Relaxed structures: Im-3m Na(110) on R-3m PdCoO2(01-12)

4 cells of Na(110) on 3 of PdCoO2(01-12), with [1-10] along [01-1-1]; the film is strained by +3.7% and +1.0% in the plane and −1.3% along its normal. The learned potential PET-MAD placed the film on the substrate, for up to three pairs of terminations. DFT then relaxed up to 6 Å on each side of the interface, with the rest of the substrate held and the rest of the film rigid, and the same atoms of each slab alone.

The interface (Co15Na16O30Pd15), relaxed in r2SCAN+rVV10:
76
Lattice="0 6.133 0 -8.4511 0 0 0 0 34.56" pbc="T T F"
O -7.042 2.368 6.764
O -4.225 2.368 6.764
O -1.408 2.368 6.764
Pd -7.04 0.484 7.334
Pd -4.223 0.484 7.334
Pd -1.406 0.484 7.334
Co -8.45 3.41 7.307
Co -5.633 3.41 7.307
Co -2.816 3.41 7.307
O -7.041 4.635 7.75
O -4.224 4.635 7.75
O -1.407 4.635 7.75
O -5.633 3.045 9.109
O -2.816 3.045 9.109
O 0.001 3.045 9.109
Pd -8.45 1.116 9.641
Pd -5.633 1.116 9.641
Pd -2.816 1.116 9.641
Co -7.043 4.186 9.613
Co -4.226 4.186 9.613
Co -1.409 4.186 9.613
O -5.633 5.323 10.15
O -2.816 5.323 10.15
O 0.001 5.323 10.15
O -7.041 3.7 11.446
O -4.224 3.7 11.446
O -1.407 3.7 11.446
Pd -7.043 1.773 11.974
Pd -4.226 1.773 11.974
Pd -1.409 1.773 11.974
Co -5.634 4.839 11.974
Co -2.817 4.839 11.974
Co 0 4.839 11.974
O -7.045 5.981 12.492
O -4.223 5.981 12.492
O -1.409 5.98 12.507
O -5.634 4.364 13.799
O -2.816 4.356 13.804
O -0.001 4.356 13.804
Pd -5.634 2.435 14.303
Pd -2.809 2.422 14.31
Pd -0.008 2.422 14.31
Co -7.046 5.506 14.32
Co -4.222 5.505 14.32
Co -1.409 5.493 14.34
O -5.634 0.515 14.805
O -2.807 0.508 14.841
O -0.01 0.508 14.84
O -1.408 5.017 16.21
O -7.031 5.058 16.163
O -4.236 5.058 16.163
Co -5.634 0.148 16.626
Pd -7.043 3.091 16.647
Pd -4.225 3.091 16.647
Co -8.434 0.083 16.676
Co -2.833 0.083 16.676
Pd -1.408 3.036 16.73
O -7.031 1.163 17.244
O -4.236 1.163 17.244
O -1.408 1.086 17.432
Na -1.407 4.943 18.828
Na -5.632 4.469 18.854
Na -8.177 1.853 19.014
Na -3.089 1.853 19.013
Na -5.633 1.548 21.897
Na -7.775 4.638 21.942
Na -3.49 4.638 21.943
Na -1.408 1.556 22.189
Na -7.746 1.597 25.026
Na -3.52 1.597 25.026
Na -5.633 4.663 25.026
Na -1.407 4.663 25.026
Na -5.633 1.601 27.943
Na -1.407 1.601 27.943
Na -7.745 4.668 27.943
Na -3.52 4.668 27.943

The strained slab of Im-3m Na(110) alone (Na16), relaxed in r2SCAN+rVV10:
16
Lattice="0 6.133 0 -8.4511 0 0 0 0 22.4" pbc="T T F"
Na -7.743 1.621 6.839
Na -3.515 1.621 6.849
Na -5.626 4.686 6.841
Na -1.408 4.686 6.847
Na -5.631 1.635 9.713
Na -1.409 1.629 9.718
Na -7.746 4.703 9.717
Na -3.523 4.694 9.716
Na -7.745 1.607 12.644
Na -3.519 1.607 12.644
Na -5.632 4.674 12.644
Na -1.407 4.674 12.644
Na -5.632 1.611 15.561
Na -1.406 1.611 15.561
Na -7.745 4.678 15.561
Na -3.519 4.678 15.561
